Relaxed crystal structures

La2NiOsO6 (R-3), relaxed in r2SCAN:
{"group": "R-3", "cell": {"a": 5.727, "c": 12.949}, "sites": [["La", "6c", 0, 0, 0.2516], ["Ni", "3a", 0, 0, 0], ["Os", "3b", 0, 0, 0.5], ["O", "18f", 0.0007, 0.418, 0.2475]]}

La2CoIrO6 (P21/c), relaxed in r2SCAN:
{"group": "P2_1/c", "cell": {"a": 5.496, "b": 5.803, "c": 9.506, "beta": 124.78}, "sites": [["La", "4e", 0.2328, 0.055, 0.7484], ["Co", "2a", 0, 0, 0], ["Ir", "2d", 0.5, 0, 0.5], ["O", "4e", 0.1584, 0.203, 0.4543], ["O", "4e", 0.265, 0.7043, 0.4588], ["O", "4e", 0.33, 0.0216, 0.2494]]}

La2NiRuO6 (P21/c), relaxed in r2SCAN:
{"group": "P2_1/c", "cell": {"a": 5.589, "b": 5.574, "c": 9.643, "beta": 125.31}, "sites": [["La", "4e", 0.2592, 0.0515, 0.7509], ["Ni", "2a", 0, 0, 0], ["Ru", "2d", 0.5, 0, 0.5], ["O", "4e", 0.1685, 0.0069, 0.2526], ["O", "4e", 0.2488, 0.7002, 0.041], ["O", "4e", 0.3428, 0.2109, 0.0477]]}

La2NiOsO6 (P21/c), relaxed in r2SCAN:
{"group": "P2_1/c", "cell": {"a": 5.625, "b": 5.577, "c": 9.679, "beta": 125.45}, "sites": [["La", "4e", 0.2603, 0.0569, 0.7517], ["Ni", "2a", 0, 0, 0], ["Os", "2d", 0.5, 0, 0.5], ["O", "4e", 0.1658, 0.002, 0.2524], ["O", "4e", 0.2461, 0.697, 0.0412], ["O", "4e", 0.346, 0.2098, 0.0499]]}
